Relaxed surfaces of Ta3GaC2 (P63/mmc)

Miller indices refer to the conventional cell with roughly a = 3.1 Å, c = 18.8 Å. A slab's termination, or an adsorbate's site, needn't be the most stable one. Unless it was free, the lattice is the bulk crystal's, which may come from another functional.

A (10-10) slab (16 C, 8 Ga and 24 Ta atoms), relaxed in r2SCAN:
48
Lattice="3.0953 0 0 0 18.9504 0 0 0 28.303" pbc="T T F"
Ga 0 4.738 7.595
Ta 1.548 2.626 8.567
Ta 1.548 6.849 8.567
C 0 1.296 9.139
C 0 8.179 9.139
Ta 1.548 0.126 10.213
Ta 1.548 9.349 10.213
Ga 1.548 4.738 10.257
C 0 10.795 10.922
C 0 17.631 10.922
Ta 0 2.58 11.074
Ta 0 6.895 11.074
C 1.548 1.318 11.947
C 1.548 8.157 11.947
Ta 1.548 11.907 11.873
Ta 1.548 16.519 11.873
Ga 0 14.213 12.548
Ta 0 0.054 12.862
Ga 0 4.738 12.884
Ta 0 9.422 12.862
C 1.548 10.803 13.649
C 1.548 17.622 13.649
Ta 1.548 2.576 13.719
Ta 1.548 6.899 13.719
Ta 0 12.051 14.584
Ta 0 16.374 14.584
C 0 1.328 14.654
C 0 8.147 14.654
Ta 1.548 9.529 15.441
Ga 1.548 14.213 15.419
Ta 1.548 18.897 15.441
Ga 1.548 4.738 15.755
Ta 0 2.432 16.43
Ta 0 7.043 16.43
C 0 10.793 16.356
C 0 17.632 16.356
Ta 1.548 12.055 17.229
Ta 1.548 16.37 17.229
C 1.548 1.319 17.381
C 1.548 8.156 17.381
Ga 0 14.213 18.046
Ta 0 9.602 18.09
Ta 0 18.824 18.09
C 1.548 10.771 19.164
C 1.548 17.654 19.164
Ta 0 12.101 19.736
Ta 0 16.324 19.736
Ga 1.548 14.213 20.708

A (10-12) slab (16 C, 8 Ga and 24 Ta atoms), relaxed in r2SCAN:
48
Lattice="3.0953 0 0 0 19.6941 0 0 0 27.476" pbc="T T F"
Ta 1.548 6.282 7.664
Ga 1.548 3.686 8.473
C 0 7.347 8.564
Ta 0 1.424 9.054
C 1.548 0.004 9.259
Ta 1.548 8.188 9.913
Ta 0 5.591 10.048
Ta 0 18.288 9.979
C 1.548 16.689 10.269
C 0 9.39 10.946
Ta 0 15.396 10.918
Ga 1.548 12.959 11.123
Ga 0 3.122 11.193
C 1.548 6.576 11.251
Ta 1.548 0.782 11.456
C 0 18.997 11.938
Ta 1.548 10.292 12.075
Ta 0 7.604 12.48
Ta 1.548 17.518 12.503
Ta 1.548 4.949 12.669
C 0 15.996 12.927
Ta 1.548 14.563 13.515
C 1.548 8.731 13.583
Ga 0 12.2 13.613
Ga 1.548 2.386 13.863
C 0 5.855 13.893
Ta 0 0.023 13.961
C 1.548 18.284 14.549
Ta 0 9.637 14.807
Ta 1.548 6.982 14.996
Ta 0 16.762 14.973
Ta 0 4.294 15.401
C 1.548 15.283 15.538
Ta 0 13.804 16.02
C 0 8.01 16.225
Ga 1.548 11.464 16.283
Ga 0 1.627 16.353
C 1.548 5.196 16.53
Ta 1.548 18.884 16.558
C 0 17.591 17.207
Ta 1.548 8.995 17.428
Ta 1.548 15.992 17.497
Ta 0 6.398 17.563
C 0 14.582 18.217
Ta 1.548 13.162 18.422
C 1.548 7.239 18.912
Ga 0 10.9 19.003
Ta 0 8.304 19.812

A (10-14) slab (20 C, 10 Ga and 30 Ta atoms), relaxed in r2SCAN:
60
Lattice="3.0953 0 0 0 21.7735 0 0 0 26.0562" pbc="T T F"
C 1.548 8.848 7.49
Ta 0 4.381 7.941
C 0 19.431 8.111
Ga 0 1.464 8.341
Ga 0 12.45 8.331
Ta 1.548 20.87 8.255
Ta 1.548 7.012 8.371
C 0 16.253 8.401
Ta 1.548 17.882 8.489
Ta 0 9.579 8.552
Ta 1.548 14.834 8.709
C 1.548 4.888 9.234
C 0 7.684 9.725
Ta 1.548 2.917 10.218
Ta 0 19.64 10.415
Ga 1.548 11.066 10.583
C 1.548 18.089 10.565
Ga 1.548 0.215 10.734
Ta 0 5.587 10.672
C 1.548 14.939 10.811
Ta 0 16.51 10.758
Ta 0 13.397 11.019
Ta 1.548 8.28 11.136
C 0 3.589 11.603
C 1.548 6.32 12.095
Ta 0 1.637 12.566
Ta 1.548 18.311 12.715
C 0 16.771 12.914
Ta 1.548 4.286 13.028
Ga 0 9.707 13.016
Ta 1.548 15.173 13.028
Ga 0 20.64 13.04
C 0 13.576 13.143
Ta 1.548 12.036 13.341
Ta 0 6.936 13.49
C 1.548 2.253 13.961
C 0 4.984 14.453
Ta 1.548 0.293 14.92
Ta 0 16.949 15.038
C 1.548 15.407 15.245
Ga 1.548 8.358 15.323
Ta 0 13.837 15.298
Ta 0 2.986 15.384
C 1.548 12.258 15.491
Ga 1.548 19.281 15.473
Ta 0 10.707 15.641
Ta 1.548 5.656 15.838
C 0 0.889 16.331
C 1.548 3.685 16.822
Ta 1.548 15.513 17.347
Ta 0 20.767 17.504
Ta 1.548 12.465 17.567
Ta 1.548 1.561 17.685
Ga 0 7.109 17.715
C 0 14.093 17.656
Ga 0 17.896 17.725
Ta 1.548 9.477 17.801
C 0 10.916 17.945
Ta 0 4.192 18.115
C 1.548 21.498 18.566

A (20-21) slab (32 C, 16 Ga and 48 Ta atoms), relaxed in r2SCAN with the first 54 atoms held:
96
Lattice="3.0953 0 0 1.5476 37.9954 0 0 0 29.2307" pbc="T T F"
C 1.548 0.988 11.664
Ta 1.548 28.166 11.795
C 3.095 17.348 11.926
C 1.548 7.833 12.149
Ga 1.548 32.891 12.129
Ta 3.095 21.214 12.199
Ta 1.548 11.699 12.422
Ta 3.095 25.54 12.505
Ta 1.548 37.617 12.464
Ta 1.548 16.025 12.728
Ga 3.095 4.348 12.798
C 3.095 29.406 12.779
C 1.548 19.891 13.001
Ta 3.095 9.073 13.132
C 3.095 36.251 13.263
Ta 1.548 2.121 13.536
Ga 3.095 13.799 13.466
C 1.548 26.736 13.486
Ta 1.548 6.448 13.842
Ta 3.095 18.525 13.801
Ta 1.548 30.602 13.759
C 1.548 10.313 14.116
Ga 3.095 23.251 14.135
Ta 1.548 34.928 14.065
C 3.095 0.799 14.338
Ta 3.095 27.976 14.469
C 1.548 17.159 14.6
C 3.095 7.644 14.823
Ga 3.095 32.702 14.803
Ta 1.548 21.025 14.873
Ta 3.095 11.51 15.096
Ta 3.095 37.428 15.137
Ta 1.548 25.351 15.179
Ta 3.095 15.836 15.402
Ga 1.548 4.158 15.472
C 1.548 29.217 15.452
C 3.095 19.702 15.675
Ta 1.548 8.884 15.806
C 1.548 36.062 15.937
Ga 1.548 13.61 16.14
Ta 3.095 1.932 16.21
C 3.095 26.547 16.159
Ta 3.095 30.413 16.433
Ta 3.095 6.258 16.516
Ta 1.548 18.336 16.474
Ta 3.095 34.739 16.739
C 3.095 10.124 16.789
Ga 1.548 23.062 16.809
C 1.548 0.61 17.012
Ta 1.548 27.787 17.143
C 3.095 16.97 17.274
C 1.548 7.455 17.496
Ta 3.095 20.836 17.547
Ga 1.548 32.513 17.477
Ga 3.095 4.737 7.638
Ta 1.548 2.516 8.404
Ta 1.548 6.823 8.714
C 3.095 1.142 8.874
Ga 3.095 23.631 8.954
C 3.095 8.12 9.384
Ta 1.548 21.41 9.724
Ta 3.095 37.893 9.862
Ta 1.548 25.729 10.02
Ga 1.548 4.541 10.222
C 3.095 20.032 10.205
Ta 1.548 9.216 10.544
C 1.548 36.374 10.477
C 3.095 27.033 10.67
Ta 3.095 2.306 10.886
Ta 3.095 6.657 11.189
Ta 1.548 18.797 11.214
C 3.095 10.63 11.378
Ta 3.095 35.241 11.388
Ga 1.548 23.444 11.533
Ta 1.548 11.326 17.744
Ta 1.548 37.166 17.717
Ta 3.095 25.257 17.853
Ta 1.548 15.67 18.057
C 3.095 29.035 18.121
Ta 3.095 8.795 18.405
C 1.548 19.63 18.433
Ga 3.095 13.444 18.72
C 3.095 35.937 18.731
C 1.548 26.276 18.908
Ta 3.095 18.113 19.057
Ta 1.548 30.244 19.094
Ta 1.548 34.592 19.24
C 1.548 9.885 19.567
Ta 3.095 27.683 19.725
C 1.548 16.862 20.051
Ta 3.095 11.186 20.231
Ga 3.095 32.452 20.217
Ta 3.095 15.485 20.533
C 1.548 28.78 20.879
Ga 1.548 13.269 21.313
Ta 3.095 30.023 21.537

A (10-15) slab (20 C, 10 Ga and 30 Ta atoms), relaxed in r2SCAN with the first 24 atoms held:
60
Lattice="3.0953 0 0 1.5476 23.2111 0 0 0 25.5272" pbc="T T F"
Ta 3.095 1.544 10.758
Ga 1.548 6.96 11.305
Ta 1.548 4.158 11.512
C 1.548 22.657 11.462
Ta 3.095 9.247 11.827
C 1.548 10.794 11.827
Ta 3.095 12.376 11.852
C 1.548 13.959 11.877
Ta 3.095 15.505 11.876
C 1.548 2.095 12.241
Ta 1.548 20.594 12.192
Ga 1.548 17.792 12.399
Ta 3.095 23.208 12.946
Ga 3.095 5.412 13.493
Ta 3.095 2.61 13.7
C 3.095 21.109 13.651
Ta 1.548 7.699 14.016
C 3.095 9.246 14.016
Ta 1.548 10.828 14.04
C 3.095 12.411 14.065
Ta 1.548 13.958 14.065
C 3.095 0.547 14.43
Ta 3.095 19.046 14.381
Ga 3.095 16.244 14.588
C 1.548 13.935 7.377
C 1.548 17.125 7.382
Ta 3.095 12.516 7.563
Ta 3.095 15.56 7.616
Ta 3.095 18.543 7.664
Ta 3.095 0.636 7.912
C 1.548 5.12 7.945
Ga 1.548 20.879 8.014
Ta 1.548 3.2 8.623
Ga 3.095 8.575 9.028
Ta 3.095 5.732 9.079
C 1.548 0.998 9.252
Ta 1.548 10.818 9.636
C 3.095 12.38 9.625
Ta 1.548 13.949 9.722
C 3.095 15.544 9.708
Ta 1.548 17.093 9.7
C 3.095 3.727 10.044
Ta 3.095 22.141 10.009
Ga 3.095 19.397 10.229
Ta 1.548 21.654 15.136
C 1.548 19.468 15.847
Ta 1.548 1.039 15.856
Ga 1.548 3.845 15.889
Ta 3.095 6.252 16.046
Ta 3.095 9.239 16.122
Ta 3.095 12.295 16.196
C 1.548 7.665 16.334
C 1.548 10.853 16.372
C 3.095 22.183 16.637
Ga 1.548 14.615 16.806
Ta 1.548 17.451 16.808
Ta 3.095 19.984 17.266
C 3.095 18.063 17.939
Ga 3.095 2.03 18.023
Ta 1.548 22.557 17.971

A (10-11) slab (16 C, 8 Ga and 24 Ta atoms), relaxed in r2SCAN with the first 22 atoms held:
48
Lattice="3.0953 0 0 1.5476 19.139 0 0 0 28.3095" pbc="T T F"
C 3.095 10.175 11.835
Ta 1.548 18.388 12.095
C 1.548 7.463 12.354
Ga 3.095 3.94 12.758
C 3.095 16.97 12.797
Ta 1.548 11.3 12.897
Ta 1.548 1.668 13.339
Ta 3.095 8.631 13.422
Ta 1.548 15.594 13.504
Ta 1.548 5.962 13.947
C 3.095 0.292 14.047
Ga 3.095 13.322 14.085
C 1.548 9.799 14.49
Ta 3.095 18.013 14.749
C 3.095 7.087 15.008
Ga 1.548 3.565 15.413
C 1.548 16.594 15.451
Ta 3.095 10.924 15.551
Ta 3.095 1.292 15.994
Ta 1.548 8.255 16.076
Ta 3.095 15.219 16.159
Ta 3.095 5.586 16.601
Ga 3.095 4.67 7.619
Ta 1.547 2.411 8.245
C 3.095 1.009 8.618
Ta 1.548 6.665 8.849
Ta 3.095 18.835 9.513
C 3.095 7.908 9.608
C 1.547 17.282 10.029
Ga 1.548 4.297 10.198
Ta 3.095 2.026 10.711
Ta 1.547 8.92 10.844
Ta 3.095 16.087 10.858
Ta 3.095 6.337 11.316
C 1.547 0.651 11.387
Ga 1.546 13.685 11.397
C 1.548 0.028 16.79
Ga 1.547 12.909 16.796
C 3.095 9.412 17.138
Ta 1.548 17.612 17.304
C 1.548 6.573 17.713
Ta 1.548 10.531 18.2
C 3.095 16.302 18.219
Ta 3.095 7.918 18.628
Ta 1.548 14.921 18.637
Ga 3.095 12.683 19.452
C 1.548 8.934 19.865
Ta 3.095 10.133 20.605

A (10-16) slab (24 C, 12 Ga and 36 Ta atoms), relaxed in r2SCAN:
72
Lattice="3.0953 0 0 0 24.8555 0 0 0 27.1624" pbc="T T F"
Ga 0 3.893 7.327
Ta 0 6.557 7.601
C 1.548 11.027 7.958
Ta 0 18.468 8.314
C 1.548 19.894 8.261
Ta 1.548 9.063 8.493
C 1.548 23.063 8.558
Ta 0 21.486 8.651
C 1.548 6.832 8.959
Ta 0 24.439 8.983
Ta 0 11.544 9.137
Ga 1.548 1.958 9.27
Ga 0 14.37 9.413
Ta 1.548 4.716 9.576
C 0 9.47 9.947
Ta 1.548 16.564 10.19
C 0 18.124 10.349
Ta 0 7.244 10.503
Ta 1.548 19.683 10.608
C 0 21.269 10.733
Ta 1.548 22.816 10.864
C 0 5.082 11.03
Ta 1.548 9.783 11.436
Ga 1.548 12.613 11.403
Ga 0 0.207 11.596
Ta 0 2.948 11.568
C 1.548 7.679 12.036
Ta 0 14.82 12.269
C 1.548 16.344 12.362
Ta 0 17.906 12.542
Ta 1.548 5.486 12.558
C 1.548 19.508 12.765
Ta 0 21.055 12.88
C 1.548 3.33 13.066
Ta 0 8.007 13.511
Ga 0 10.817 13.549
Ga 1.548 23.283 13.614
Ta 1.548 1.237 13.652
C 0 5.915 14.097
Ta 1.548 13.045 14.282
C 0 14.592 14.398
Ta 0 3.758 14.605
Ta 1.548 16.194 14.62
C 0 17.756 14.8
Ta 1.548 19.28 14.893
C 0 1.565 15.126
Ta 1.548 6.297 15.595
Ga 1.548 9.038 15.566
Ta 0 24.317 15.727
Ga 0 21.487 15.76
C 1.548 4.162 16.132
Ta 0 11.284 16.298
C 1.548 12.831 16.429
Ta 0 14.417 16.555
Ta 1.548 2 16.659
C 1.548 15.976 16.814
Ta 0 17.536 16.973
C 1.548 24.63 17.215
Ta 0 4.529 17.586
Ga 1.548 19.73 17.749
Ga 0 7.287 17.892
Ta 1.548 22.556 18.025
C 0 2.412 18.203
Ta 1.548 9.661 18.179
Ta 1.548 12.614 18.512
C 0 11.037 18.604
Ta 0 0.182 18.67
Ta 1.548 15.632 18.849
C 0 14.206 18.901
C 0 23.073 19.204
Ta 1.548 2.688 19.561
Ga 1.548 5.351 19.835
